Relaxed point defects in VF5 (Pnma)

Each is one defect in a periodic cell, named by the atoms that it adds and removes. Nearby atoms may have rearranged, and its site needn't be the most stable one. Unless it was free, the lattice is the bulk crystal's, which may come from another functional.

One F vacancy (F79V16, atomic moments summing to 1 μB), loosely relaxed in r2SCAN+rVV10:
95
Lattice="7.3271 -5.3787 0 7.3271 5.3787 0 0 0 15.7846" pbc="T T T"
F 9.086 -1.33 0.52
F 9.04 4.054 0.546
F 8.252 -3.973 0.693
F 8.363 1.405 0.703
F 3.799 -2.697 1.23
F 3.926 -0.146 1.159
F 11.259 -0.137 1.195
F 3.823 2.686 1.227
V 2.908 -1.356 1.817
V 10.246 -1.363 1.83
F 6.577 0.051 2.017
F 6.453 -2.811 2.148
F 13.89 0.03 2.074
F 6.492 2.585 2.054
V 7.634 -4.038 2.324
V 7.658 1.353 2.289
F 9.002 -2.647 2.632
F 1.768 0.042 2.586
F 9.091 0.012 2.598
F 9.008 2.741 2.658
F 10.943 -1.365 3.424
F 3.615 -1.336 3.406
F 3.897 1.342 3.818
F 11.228 1.341 3.8
F 7.615 1.32 4.028
F 7.645 -4.062 4.065
F 7.287 -1.343 4.405
F 7.289 4.022 4.404
F 5.389 -2.683 5.167
F 5.393 -0.002 5.185
F 12.724 -0.005 5.168
F 5.389 2.694 5.175
V 11.328 1.342 5.536
V 3.998 1.343 5.553
F 10.215 -2.762 5.838
F 2.888 0.07 5.841
F 10.215 0.072 5.826
F 10.216 2.615 5.823
V 6.572 -1.352 5.988
V 6.574 4.026 5.987
F 7.516 -2.641 6.61
F 0.214 -0.082 6.611
F 7.535 -0.083 6.623
F 7.516 2.741 6.622
F 4.725 1.349 7.137
F 12.051 1.346 7.123
F 5.368 -1.349 7.253
F 12.7 -1.338 7.254
F 9.773 -1.359 8.538
F 1.845 1.337 8.48
F 9.148 1.306 8.512
F 2.368 -1.374 8.564
F 7.103 -2.677 9.232
F 6.987 0.1 9.248
F 14.328 0.142 9.199
F 7.067 2.648 9.281
F 4.36 -2.586 9.688
F 4.294 -0.041 9.672
F 11.656 -0.025 9.684
F 4.404 2.784 9.689
V 8.032 -4.006 9.803
V 8.02 1.338 9.843
V 3.249 -1.339 10.069
V 10.627 -1.34 10.059
F 9.302 -2.71 10.561
F 9.215 -0.052 10.574
F 1.876 -0.001 10.565
F 9.266 2.649 10.588
F 7.388 -3.989 11.415
F 7.416 1.299 11.475
F 3.505 -1.318 11.786
F 10.903 -1.328 11.777
F 7.136 4.075 11.812
F 3.93 1.321 12.128
F 11.317 1.467 12.162
F 5.704 -0.218 13
F 8.244 -1.964 13.054
F 12.898 -0.038 13.206
F 5.681 2.68 13.153
F 5.873 -2.706 13.258
V 7.049 4.088 13.552
V 6.924 -1.209 13.846
F 0.718 0.074 13.846
V 11.748 1.388 13.846
V 4.35 1.469 13.802
F 8.241 2.879 13.796
F 7.856 0.213 14.197
F 3.563 -2.584 14.349
F 10.704 -2.612 14.339
F 3.325 0.176 14.313
F 10.564 0.247 14.334
F 5.469 1.205 15.115
F 6.329 3.977 15.14
F 12.769 1.289 15.261
F 6.487 -1.568 15.459

One F vacancy (F79V16, charge -1), loosely relaxed in r2SCAN+rVV10:
95
Lattice="7.3271 -5.3787 0 7.3271 5.3787 0 0 0 15.7846" pbc="T T T"
F 9.114 4.042 0.546
F 8.338 1.346 0.646
F 9.001 -1.43 0.804
F 8.506 -3.921 0.926
F 3.95 -2.643 1.259
F 11.205 -2.464 1.325
F 3.86 -0.043 1.314
F 11.333 0.139 1.321
V 2.942 -1.395 1.865
V 10.306 -1.093 1.879
F 6.469 2.654 1.921
F 6.507 -2.942 2.049
F 6.545 0.059 1.962
F 13.758 -0.145 2.07
V 7.595 1.399 2.23
V 7.569 -4.279 2.324
F 9.022 2.686 2.611
F 1.623 -0.135 2.694
F 9.091 0.125 2.653
F 10.532 -1.554 3.52
F 3.581 -1.372 3.482
F 3.789 1.332 3.899
F 11.188 1.311 3.864
F 7.861 -3.801 3.95
F 7.474 1.375 3.966
F 7.261 -1.312 4.347
F 7.253 4.049 4.375
F 5.399 -2.697 5.177
F 5.371 0.002 5.188
F 12.719 0 5.186
F 5.354 2.705 5.191
V 3.995 1.331 5.638
V 11.339 1.353 5.612
F 10.228 0.075 5.911
F 10.232 2.634 5.893
F 10.22 -2.77 5.968
V 6.589 -1.329 5.96
F 2.892 0.054 5.959
V 6.571 4.019 5.988
F 7.565 -2.613 6.556
F 0.229 -0.082 6.588
F 7.562 -0.053 6.572
F 7.543 2.73 6.575
F 4.785 1.337 7.194
F 12.096 1.347 7.18
F 5.421 -1.346 7.259
F 12.732 -1.338 7.284
F 1.909 1.345 8.474
F 9.239 1.347 8.476
F 2.58 -1.347 8.573
F 9.908 -1.344 8.574
F 7.102 -2.751 9.18
F 7.099 0.071 9.182
F 14.422 0.071 9.185
F 7.104 2.628 9.185
V 8.077 -4.031 9.783
F 4.438 -2.627 9.846
F 4.448 -0.074 9.843
F 11.775 -0.073 9.848
V 8.08 1.347 9.785
F 4.439 2.753 9.849
V 3.335 -1.346 10.148
V 10.661 -1.345 10.149
F 9.281 -2.692 10.556
F 1.958 0.004 10.552
F 9.284 0.005 10.556
F 9.282 2.686 10.562
F 7.416 -4.034 11.394
F 7.413 1.344 11.393
F 7.159 -1.343 11.798
F 7.155 4.036 11.786
F 3.482 -1.345 11.884
F 10.804 -1.345 11.885
F 3.757 1.349 12.28
F 11.076 1.33 12.276
F 5.623 -2.697 13.111
F 5.626 0.005 13.127
F 12.948 -0.005 13.112
F 5.624 2.688 13.122
V 6.997 -1.343 13.531
V 7.002 4.027 13.52
F 0.782 -0.071 13.834
F 8.113 2.75 13.819
F 8.099 -2.626 13.856
F 8.118 -0.078 13.855
V 4.418 1.348 13.889
V 11.761 1.344 13.875
F 10.765 -2.75 14.498
F 3.431 0.072 14.488
F 10.776 0.072 14.511
F 10.781 2.623 14.481
F 6.238 -1.35 15.106
F 6.256 4.037 15.104
F 5.598 -4.042 15.189
F 5.569 1.347 15.207

One F vacancy (F159V32, charge +1), relaxed in r2SCAN+rVV10:
191
Lattice="7.3271 -10.7575 0 7.3271 10.7575 0 0 0 15.7846" pbc="T T T"
F 9.07 -6.728 0.569
F 1.73 -1.312 0.578
F 9.04 -1.331 0.589
F 9.052 4.023 0.553
F 8.258 -9.374 0.723
F 8.388 -3.997 0.705
F 8.36 1.351 0.686
F 8.396 6.763 0.679
F 3.894 -5.514 1.183
F 3.847 -2.622 1.243
F 11.209 -0.093 1.234
F 11.153 -2.646 1.273
F 3.892 -0.073 1.254
F 3.824 2.701 1.284
F 11.155 2.695 1.254
F 3.9 5.254 1.254
V 2.904 -1.328 1.88
V 10.222 -1.338 1.883
V 2.9 4.015 1.891
V 10.224 4.01 1.854
F 6.563 -5.309 1.979
F 6.515 -2.768 2.006
F 6.55 0.04 1.992
F 6.495 2.596 1.986
F 6.575 5.44 1.963
F 6.53 7.986 2.004
F 6.455 -8.168 2.13
F 13.851 0.047 2.088
V 7.61 -9.414 2.347
V 7.652 -4.018 2.289
V 7.625 1.342 2.269
V 7.661 6.728 2.264
F 9.056 -5.375 2.644
F 1.725 0.023 2.648
F 9.003 2.712 2.65
F 9.072 5.388 2.615
F 8.992 -8.043 2.671
F 9.012 -2.661 2.68
F 9.052 0.019 2.653
F 9.032 8.098 2.658
F 10.926 4.027 3.441
F 3.597 -1.34 3.47
F 10.917 -1.336 3.472
F 3.585 4.014 3.484
F 3.875 -4.038 3.87
F 11.186 -4.045 3.865
F 3.855 1.336 3.879
F 11.22 1.338 3.864
F 7.55 -4.05 4.02
F 7.529 1.339 4.001
F 7.573 6.7 3.997
F 7.591 -9.432 4.083
F 7.3 -6.715 4.405
F 7.279 -1.349 4.404
F 7.266 4.02 4.373
F 7.296 9.384 4.394
F 5.4 -5.389 5.192
F 5.396 -2.69 5.202
F 12.722 -2.705 5.183
F 5.388 -0.013 5.198
F 12.74 -0.023 5.18
F 5.388 2.678 5.196
F 12.744 2.686 5.186
F 5.392 5.361 5.181
V 11.336 -4.058 5.599
V 4.014 -4.046 5.605
V 4.004 1.33 5.614
V 11.367 1.33 5.598
F 10.234 -5.333 5.905
F 2.908 -2.773 5.909
F 10.236 -2.782 5.91
F 2.902 0.054 5.917
F 10.258 0.061 5.906
F 2.904 2.608 5.918
F 10.266 2.607 5.91
F 10.24 5.434 5.905
V 6.595 -6.725 5.993
V 6.583 -1.349 5.997
V 6.589 4.016 5.975
V 6.591 9.378 5.984
F 7.554 -8.003 6.617
F 7.545 -5.445 6.626
F 7.543 -2.624 6.627
F 0.228 -0.108 6.615
F 7.542 -0.067 6.612
F 7.554 2.739 6.591
F 7.553 5.294 6.591
F 7.541 8.092 6.604
F 4.774 -4.043 7.174
F 4.769 1.334 7.18
F 12.139 1.329 7.161
F 4.776 6.704 7.165
F 5.395 -6.732 7.264
F 12.725 -1.365 7.26
F 5.394 -1.345 7.277
F 5.409 4.027 7.263
F 9.757 -6.716 8.548
F 9.17 -4.038 8.515
F 1.861 1.34 8.496
F 9.188 1.355 8.498
F 9.199 6.733 8.505
F 2.433 -1.332 8.554
F 9.736 -1.34 8.573
F 9.715 4.047 8.554
F 7.07 -8.104 9.216
F 7.022 -5.275 9.247
F 7.036 0.101 9.214
F 14.366 0.09 9.217
F 7.078 2.667 9.206
F 7.04 5.482 9.201
F 7.079 8.044 9.211
F 7.06 -2.724 9.271
F 4.325 -5.416 9.681
F 4.369 -2.591 9.713
F 11.696 -2.588 9.727
F 4.345 -0.032 9.731
F 11.668 -0.035 9.703
F 4.38 2.786 9.705
F 11.678 2.784 9.678
F 4.33 5.356 9.705
V 8.032 -9.4 9.798
V 8.033 -4.016 9.832
V 8.028 1.37 9.797
V 8.03 6.745 9.797
V 3.276 -1.323 10.074
V 10.603 -1.319 10.079
V 3.286 4.05 10.064
V 10.59 4.05 10.057
F 9.216 -5.399 10.583
F 1.935 -2.677 10.577
F 9.263 -2.697 10.589
F 1.909 0.009 10.577
F 9.237 0.025 10.576
F 1.932 2.694 10.559
F 9.259 2.698 10.58
F 9.233 5.395 10.581
F 7.386 -9.375 11.417
F 7.383 1.379 11.416
F 7.388 6.757 11.415
F 7.408 -4.049 11.465
F 3.531 -1.341 11.805
F 7.159 -1.312 11.81
F 10.844 -1.296 11.806
F 3.539 4.05 11.788
F 7.097 4.083 11.797
F 10.878 4.058 11.78
F 7.17 9.481 11.875
F 3.912 -4.086 12.158
F 11.163 -3.975 12.22
F 3.806 1.372 12.224
F 11.313 1.475 12.24
F 5.886 -5.736 12.845
F 5.62 -2.7 13.095
F 5.601 -0.017 13.122
F 5.666 2.664 13.128
F 5.712 8.055 13.146
F 8.345 -7.508 13.197
F 12.887 -0.038 13.227
F 5.555 5.353 13.174
F 5.965 -8.112 13.279
V 7.048 -1.195 13.535
V 7.017 4.079 13.532
V 7.05 9.373 13.602
V 6.995 -6.672 13.806
V 4.314 -3.799 13.803
F 8.153 -2.476 13.814
F 8.084 0.111 13.845
F 8.185 2.852 13.785
F 8.056 5.405 13.818
V 11.708 -4.006 13.867
F 0.714 -0.02 13.926
V 11.743 1.291 13.908
V 4.386 1.423 13.858
F 8.213 8.154 13.853
F 7.916 -5.26 14.125
F 10.702 5.608 14.305
F 10.623 -5.204 14.429
F 10.804 -2.646 14.394
F 3.38 -2.535 14.407
F 3.366 0.162 14.423
F 10.58 0.172 14.425
F 3.43 2.726 14.421
F 10.96 2.749 14.385
F 5.525 -4.206 14.977
F 6.261 -1.358 15.081
F 6.28 4.007 15.107
F 13.613 -1.415 15.164
F 5.51 1.337 15.185
F 5.495 6.714 15.206
F 12.814 1.276 15.28
F 6.534 -6.951 15.414

O in place of one F atom (F79OV16, charge -1), loosely relaxed in r2SCAN+rVV10:
96
Lattice="7.3268 -5.3783 0 7.3268 5.3783 0 0 0 15.7858" pbc="T T T"
F 9.09 -1.349 0.596
F 9.09 4.034 0.597
F 8.439 -4.036 0.684
F 8.45 1.343 0.683
F 3.894 -2.622 1.323
F 3.892 -0.065 1.321
F 11.225 -0.077 1.322
F 3.888 2.743 1.321
F 6.557 -2.755 1.913
V 10.24 -1.353 1.907
V 2.913 -1.343 1.908
F 6.554 0.072 1.906
F 13.875 0.071 1.911
F 6.563 2.623 1.908
V 7.648 -4.036 2.237
V 7.654 1.343 2.234
F 9.022 -2.688 2.668
F 1.693 -0.005 2.668
F 9.025 -0.008 2.664
F 9.028 2.693 2.667
F 10.871 -1.354 3.526
F 3.545 -1.337 3.526
F 11.149 1.342 3.897
F 7.479 -4.036 3.967
F 3.794 1.344 3.967
F 7.487 1.342 3.963
F 7.184 -1.328 4.349
F 7.184 4.016 4.349
F 5.355 -2.694 5.206
F 5.353 -0.004 5.236
F 12.672 -0.009 5.206
F 5.363 2.68 5.232
V 11.305 1.342 5.639
V 3.993 1.342 5.705
F 10.193 0.074 5.933
F 10.21 2.626 5.931
F 10.236 -2.749 6.023
V 6.581 -1.361 5.988
F 2.891 0.071 6.02
V 6.579 4.04 5.987
F 7.566 -2.655 6.513
F 0.232 -0.041 6.512
F 7.567 -0.089 6.57
F 7.568 2.773 6.571
F 4.808 1.34 7.236
F 12.078 1.339 7.191
F 5.432 -1.369 7.286
F 12.754 -1.334 7.284
F 2.642 -1.424 8.542
F 9.228 1.337 8.462
F 9.974 -1.284 8.552
O 1.9 1.358 8.647
F 6.991 -2.707 9.136
F 14.332 0.013 9.119
F 7.127 0.07 9.191
F 7.14 2.624 9.192
V 7.98 -4.035 9.658
F 4.396 -2.674 9.841
F 4.473 -0.079 9.818
V 8.114 1.342 9.819
F 4.47 2.751 9.836
F 11.724 -0.027 9.851
V 3.347 -1.329 10.147
V 10.676 -1.372 10.158
F 9.289 -2.463 10.604
F 1.961 -0.231 10.582
F 9.285 0.057 10.597
F 9.287 2.624 10.598
F 7.642 -4.041 11.421
F 7.347 1.341 11.397
F 7.137 -1.341 11.791
F 7.134 4.021 11.79
F 3.622 -1.416 11.884
F 10.954 -1.276 11.895
F 3.759 1.337 12.264
F 11.11 1.34 12.29
F 5.659 -2.712 13.131
F 5.639 0.007 13.126
F 12.99 0.016 13.134
F 5.633 2.674 13.122
V 7.031 -1.359 13.512
V 7.029 4.037 13.511
F 8.136 -2.625 13.832
F 0.821 -0.089 13.833
F 8.135 -0.082 13.818
F 8.12 2.748 13.816
V 4.436 1.342 13.86
V 11.773 1.344 13.882
F 10.784 -2.764 14.48
F 3.455 0.071 14.481
F 10.797 0.068 14.496
F 10.801 2.622 14.496
F 6.27 -1.344 15.09
F 6.268 4.024 15.09
F 5.593 -4.036 15.214
F 5.572 1.341 15.201

Mo in place of one V atom (F80MoV15, atomic moments summing to 1 μB), relaxed in r2SCAN+rVV10:
96
Lattice="7.3268 -5.3783 0 7.3268 5.3783 0 0 0 15.7858" pbc="T T T"
F 8.343 -4.032 0.616
F 9.108 -1.358 0.601
F 9.109 4.045 0.601
F 8.402 1.345 0.676
F 3.951 -2.71 1.266
F 3.913 -0.114 1.291
F 11.284 0.008 1.262
F 3.904 2.791 1.297
V 2.978 -1.444 1.873
V 10.304 -1.249 1.873
F 6.468 -2.708 1.982
F 13.79 0.026 1.977
F 6.55 0.059 1.958
F 6.555 2.639 1.959
Mo 7.664 -4.033 2.304
V 7.648 1.346 2.252
F 9.009 -2.695 2.689
F 1.684 0.007 2.685
F 9.071 0.01 2.654
F 9.071 2.678 2.657
F 3.586 -1.341 3.496
F 10.912 -1.347 3.496
F 3.822 1.344 3.904
F 11.192 1.344 3.899
F 7.528 1.344 3.989
F 7.418 -4.036 4.105
F 7.232 -1.351 4.392
F 7.232 4.042 4.392
F 5.362 -2.678 5.237
F 5.363 -0.002 5.222
F 12.687 -0.011 5.24
F 5.365 2.691 5.22
V 3.986 1.345 5.638
V 11.307 1.346 5.638
F 10.213 -2.753 5.946
F 2.877 0.074 5.948
F 10.195 0.076 5.93
F 10.205 2.625 5.927
V 6.566 -1.332 6.004
V 6.566 4.019 6.004
F 7.543 -2.611 6.605
F 0.221 -0.085 6.606
F 7.547 -0.055 6.593
F 7.543 2.737 6.592
F 4.751 1.345 7.205
F 12.06 1.345 7.209
F 12.738 -1.357 7.313
F 5.411 -1.333 7.313
F 1.901 1.345 8.488
F 9.233 1.346 8.488
F 2.567 -1.345 8.583
F 9.894 -1.345 8.582
F 7.097 -2.752 9.205
F 7.096 0.072 9.2
F 14.42 0.071 9.204
F 7.102 2.627 9.202
V 8.073 -4.032 9.798
F 4.432 -2.623 9.844
F 4.441 -0.073 9.843
F 11.768 -0.075 9.841
V 8.076 1.347 9.797
F 4.432 2.753 9.845
V 3.334 -1.344 10.148
V 10.661 -1.346 10.148
F 9.281 -2.693 10.564
F 1.957 0.004 10.562
F 9.284 0.004 10.564
F 9.282 2.685 10.568
F 7.426 -4.035 11.412
F 7.423 1.344 11.409
F 7.149 -1.339 11.786
F 7.148 4.03 11.785
F 3.481 -1.343 11.882
F 10.807 -1.344 11.882
F 3.773 1.344 12.272
F 11.098 1.344 12.252
F 5.629 -2.692 13.102
F 5.628 0.001 13.119
F 12.957 0.002 13.105
F 5.627 2.689 13.116
V 7.009 -1.339 13.521
V 7.009 4.027 13.52
F 8.109 -2.621 13.814
F 0.791 -0.078 13.815
F 8.117 -0.07 13.823
F 8.109 2.75 13.82
V 4.417 1.347 13.887
V 11.753 1.346 13.861
F 10.769 -2.751 14.477
F 3.436 0.072 14.479
F 10.772 0.074 14.462
F 10.778 2.624 14.461
F 6.254 -1.354 15.093
F 6.255 4.042 15.093
F 5.583 -4.034 15.176
F 5.577 1.345 15.189

Mo in place of one V atom (F160MoV31, charge +1), relaxed in r2SCAN+rVV10:
192
Lattice="7.3268 -10.7567 0 7.3268 10.7567 0 0 0 15.7858" pbc="T T T"
F 9.106 -6.729 0.602
F 1.783 -1.349 0.602
F 9.117 -1.347 0.612
F 9.112 4.028 0.61
F 8.462 -4.036 0.693
F 1.119 1.34 0.693
F 8.458 1.34 0.696
F 8.461 6.716 0.693
F 3.921 -5.45 1.305
F 3.921 -2.624 1.298
F 11.254 -2.623 1.309
F 3.919 -0.068 1.294
F 11.25 -0.067 1.31
F 3.919 2.75 1.293
F 11.249 2.75 1.307
F 3.914 5.307 1.296
V 2.95 -1.346 1.903
V 10.281 -1.346 1.916
V 2.947 4.025 1.902
V 10.278 4.028 1.913
F 6.585 -8.142 1.965
F 6.591 -5.308 1.955
F 6.597 -2.757 1.956
F 6.592 0.063 1.96
F 13.913 0.062 1.964
F 6.591 2.616 1.961
F 6.592 5.444 1.957
F 6.595 7.995 1.955
V 7.687 -9.418 2.263
V 7.696 -4.036 2.26
V 7.693 1.34 2.263
V 7.696 6.718 2.26
F 9.072 -8.071 2.674
F 9.072 -5.387 2.677
F 9.078 -2.692 2.683
F 1.746 -0.006 2.674
F 9.075 -0.006 2.683
F 9.075 2.687 2.682
F 9.074 5.371 2.682
F 9.076 8.066 2.676
F 3.615 -1.343 3.509
F 10.941 -1.348 3.524
F 3.615 4.026 3.507
F 10.941 4.032 3.52
F 3.871 -4.026 3.901
F 11.198 -4.049 3.901
F 3.881 1.342 3.896
F 11.204 1.342 3.907
F 7.547 -9.417 3.999
F 7.545 -4.035 3.995
F 7.544 1.34 3.998
F 7.544 6.719 3.995
F 7.279 -6.721 4.361
F 7.279 -1.343 4.371
F 7.278 4.027 4.369
F 7.279 9.405 4.365
F 5.412 -5.373 5.205
F 5.408 -2.682 5.21
F 12.736 -2.699 5.208
F 5.41 -0.003 5.216
F 12.739 -0.011 5.209
F 5.413 2.685 5.216
F 12.742 2.695 5.209
F 5.408 5.365 5.212
V 11.351 -4.054 5.629
V 4.025 -4.021 5.629
V 4.029 1.343 5.626
V 11.362 1.344 5.635
F 10.255 -5.33 5.949
F 10.254 -2.776 5.94
F 2.926 0.068 5.936
F 2.929 2.62 5.934
F 10.258 5.457 5.941
V 6.608 -6.708 5.96
F 2.928 -2.746 5.95
V 6.618 -1.343 5.973
F 10.264 0.069 5.958
F 10.267 2.621 5.956
V 6.619 4.027 5.972
V 6.605 9.394 5.963
F 7.583 -7.981 6.59
F 7.583 -5.435 6.577
F 7.586 -2.624 6.58
F 0.251 -0.088 6.592
F 7.587 -0.069 6.59
F 7.591 2.754 6.588
F 7.587 5.308 6.58
F 7.581 8.121 6.58
F 4.798 -4.029 7.198
F 4.786 1.342 7.201
F 12.147 1.343 7.196
F 4.795 6.71 7.199
F 5.45 -6.712 7.275
F 5.457 -1.351 7.286
F 12.773 -1.358 7.277
F 5.459 4.032 7.287
F 1.851 1.345 8.399
F 9.271 -4.037 8.49
F 9.244 1.346 8.505
F 9.271 6.731 8.491
F 9.989 -6.713 8.64
F 2.66 -1.351 8.641
F 9.915 -1.343 8.594
F 9.915 4.038 8.594
F 7.031 -8.095 9.163
F 7.167 -5.304 9.188
F 7.107 -2.712 9.164
F 14.358 0.031 9.162
F 7.097 0.066 9.198
F 7.094 2.623 9.198
F 7.111 5.401 9.164
F 7.164 7.994 9.189
Mo 8.059 -9.41 9.836
V 8.083 -3.97 9.762
V 8.068 1.346 9.792
V 8.083 6.662 9.763
F 4.464 -5.48 9.86
F 4.601 -2.758 9.874
F 11.789 -2.586 9.86
F 4.447 -0.144 9.887
F 11.784 -0.027 9.87
F 11.783 2.719 9.872
F 4.445 2.833 9.889
F 4.605 5.445 9.878
V 3.475 -1.532 10.165
V 10.686 -1.307 10.155
V 10.686 3.999 10.155
V 3.475 4.222 10.166
F 9.382 -5.373 10.573
F 2.052 -2.689 10.574
F 9.29 -2.708 10.554
F 1.881 0.047 10.588
F 9.284 -0.005 10.565
F 1.881 2.646 10.586
F 9.283 2.698 10.564
F 9.292 5.402 10.556
F 7.182 -9.41 11.42
F 7.45 -4.065 11.371
F 7.435 1.345 11.406
F 7.45 6.754 11.372
F 7.158 -6.731 11.785
F 7.154 -1.352 11.789
F 7.155 4.043 11.789
F 7.157 9.422 11.783
F 10.793 -1.355 11.886
F 3.521 -1.328 11.88
F 3.518 4.018 11.881
F 10.792 4.047 11.887
F 3.769 -4.031 12.286
F 11.096 -4.033 12.286
F 3.75 1.346 12.274
F 11.097 1.346 12.283
F 5.612 -8.047 13.129
F 5.637 -5.374 13.111
F 5.637 -2.694 13.113
F 5.631 0.005 13.105
F 12.938 -0.019 13.128
F 5.632 2.686 13.104
F 5.635 5.386 13.111
F 5.639 8.067 13.113
V 7.005 -6.711 13.532
V 7.023 -1.337 13.529
V 7.022 4.03 13.53
V 7.007 9.404 13.531
F 8.102 -8.002 13.804
F 8.12 -5.442 13.811
F 8.125 -2.612 13.824
F 0.776 -0.06 13.8
F 8.116 -0.054 13.817
F 8.115 2.748 13.82
F 8.122 5.307 13.824
F 8.125 8.137 13.809
V 4.428 -4.024 13.901
V 11.755 -4.041 13.901
V 4.429 1.346 13.884
V 11.737 1.345 13.903
F 10.78 -5.318 14.49
F 10.791 -2.754 14.49
F 3.454 -2.746 14.491
F 3.455 0.067 14.48
F 10.762 0.069 14.496
F 3.456 2.626 14.479
F 10.762 2.622 14.495
F 10.79 5.446 14.489
F 6.268 -6.711 15.107
F 13.599 -1.351 15.107
F 6.254 -1.34 15.089
F 6.25 4.033 15.087
F 5.597 -4.028 15.191
F 5.591 1.345 15.182
F 12.915 1.345 15.186
F 5.598 6.718 15.19

Mo in place of one V atom (F160MoV31, charge -1), loosely relaxed in r2SCAN+rVV10:
192
Lattice="7.3268 -10.7567 0 7.3268 10.7567 0 0 0 15.7858" pbc="T T T"
F 9.116 -6.727 0.604
F 1.79 -1.348 0.604
F 9.118 -1.349 0.609
F 9.116 4.031 0.609
F 8.46 -4.037 0.693
F 1.134 1.341 0.689
F 8.457 1.341 0.694
F 8.46 6.719 0.693
F 3.923 -5.447 1.31
F 3.925 -2.628 1.31
F 11.252 -2.628 1.312
F 3.924 -0.068 1.307
F 11.253 -0.069 1.315
F 3.923 2.75 1.307
F 11.251 2.751 1.315
F 3.923 5.311 1.309
F 6.59 -8.138 1.946
V 2.951 -1.347 1.91
V 10.278 -1.348 1.916
F 13.915 0.066 1.945
V 2.951 4.03 1.91
V 10.278 4.031 1.916
F 6.585 -5.309 1.95
F 6.591 -2.758 1.952
F 6.585 0.066 1.955
F 6.586 2.618 1.957
F 6.587 5.444 1.952
F 6.588 7.996 1.95
V 7.692 -9.415 2.255
V 7.692 -4.036 2.259
V 7.69 1.341 2.261
V 7.692 6.72 2.259
F 9.069 -8.069 2.677
F 9.068 -5.386 2.679
F 9.07 -2.691 2.681
F 1.742 -0.005 2.676
F 9.068 -0.007 2.68
F 9.068 2.689 2.681
F 9.068 5.373 2.681
F 9.069 8.068 2.679
F 10.931 -1.351 3.528
F 3.606 -1.345 3.522
F 3.607 4.029 3.521
F 10.932 4.034 3.527
F 3.867 -4.028 3.906
F 11.194 -4.047 3.906
F 3.878 1.342 3.899
F 11.191 1.342 3.901
F 7.534 -9.415 3.99
F 7.536 -4.037 3.994
F 7.537 1.341 3.996
F 7.535 6.721 3.994
F 7.267 -6.723 4.351
F 7.28 -1.346 4.379
F 7.279 4.03 4.379
F 7.266 9.406 4.353
F 5.412 -5.377 5.209
F 5.409 -2.684 5.216
F 12.737 -2.697 5.209
F 5.41 -0.005 5.22
F 12.729 -0.009 5.207
F 5.412 2.688 5.22
F 12.73 2.692 5.206
F 5.408 5.367 5.216
V 4.03 -4.026 5.639
V 11.356 -4.049 5.639
V 4.038 1.342 5.634
V 11.356 1.342 5.635
F 10.256 -2.77 5.949
F 2.928 0.069 5.947
F 10.252 0.068 5.949
F 2.931 2.618 5.947
F 10.254 2.618 5.948
F 10.256 5.453 5.95
V 6.613 -6.72 5.962
F 10.255 -5.325 5.957
F 2.931 -2.748 5.958
V 6.621 -1.349 5.988
V 6.622 4.031 5.988
V 6.611 9.402 5.963
F 7.587 -8.007 6.568
F 7.6 -5.454 6.572
F 7.591 -2.633 6.584
F 0.259 -0.069 6.57
F 7.591 -0.069 6.593
F 7.592 2.751 6.592
F 7.591 5.315 6.586
F 7.596 8.134 6.573
F 4.805 -4.035 7.203
F 4.795 1.342 7.208
F 12.135 1.341 7.198
F 4.803 6.716 7.203
F 5.46 -6.721 7.277
F 5.459 -1.351 7.295
F 12.784 -1.353 7.278
F 5.459 4.033 7.295
F 1.919 1.343 8.401
F 9.29 -4.021 8.48
F 9.261 1.343 8.49
F 9.29 6.71 8.483
F 9.975 -6.726 8.609
F 2.642 -1.344 8.61
F 9.968 -1.32 8.579
F 9.967 4.007 8.579
F 7.067 -8.088 9.148
F 14.39 0.025 9.147
F 7.155 -5.291 9.183
F 7.153 -2.713 9.185
F 7.134 0.062 9.206
F 7.135 2.626 9.206
F 7.153 5.404 9.186
F 7.156 7.98 9.186
Mo 8.102 -9.411 9.818
V 8.121 -3.999 9.781
V 8.11 1.343 9.804
V 8.122 6.688 9.784
F 4.502 -5.476 9.85
F 4.558 -2.714 9.863
F 11.828 -2.595 9.854
F 4.49 -0.123 9.877
F 11.812 -0.041 9.877
F 11.811 2.727 9.878
F 4.492 2.812 9.88
F 4.563 5.403 9.863
V 3.442 -1.462 10.157
V 10.709 -1.328 10.158
V 10.709 4.016 10.158
V 3.444 4.152 10.156
F 9.361 -5.346 10.557
F 2.033 -2.721 10.561
F 9.332 -2.678 10.556
F 1.942 0.013 10.574
F 9.323 0.007 10.571
F 1.946 2.675 10.572
F 9.322 2.68 10.572
F 9.332 5.366 10.556
F 7.283 -9.413 11.434
F 7.471 -4.027 11.394
F 7.451 1.343 11.415
F 7.473 6.714 11.397
F 7.183 -6.731 11.79
F 7.179 -1.343 11.798
F 7.18 4.031 11.8
F 7.18 9.419 11.79
F 3.508 -1.345 11.885
F 10.851 -1.343 11.896
F 3.506 4.037 11.884
F 10.852 4.031 11.896
F 3.781 -4.038 12.279
F 11.108 -4.031 12.279
F 3.758 1.345 12.274
F 11.11 1.344 12.291
F 5.645 -8.062 13.13
F 5.658 -5.372 13.116
F 5.646 -2.691 13.113
F 5.641 0.006 13.11
F 12.971 -0.006 13.131
F 5.641 2.683 13.109
F 5.646 5.379 13.112
F 5.657 8.061 13.117
V 7.028 -6.712 13.534
V 7.028 -1.343 13.534
V 7.028 4.031 13.535
V 7.027 9.401 13.534
F 8.13 -8 13.821
F 8.144 -5.443 13.828
F 8.13 -2.621 13.845
F 0.805 -0.07 13.82
F 8.126 -0.063 13.847
F 8.123 2.749 13.849
F 8.13 5.307 13.847
F 8.143 8.131 13.828
V 4.441 -4.03 13.89
V 11.768 -4.038 13.89
V 4.441 1.345 13.881
V 11.764 1.345 13.902
F 10.79 -5.317 14.487
F 3.464 -2.751 14.487
F 10.798 -2.753 14.489
F 3.464 0.067 14.486
F 10.788 0.066 14.502
F 3.465 2.625 14.484
F 10.789 2.626 14.501
F 10.798 5.443 14.489
F 6.28 -6.714 15.108
F 13.607 -1.353 15.108
F 6.253 -1.342 15.096
F 6.251 4.03 15.097
F 5.603 -4.032 15.195
F 5.596 1.345 15.192
F 12.931 1.345 15.202
F 5.603 6.719 15.195
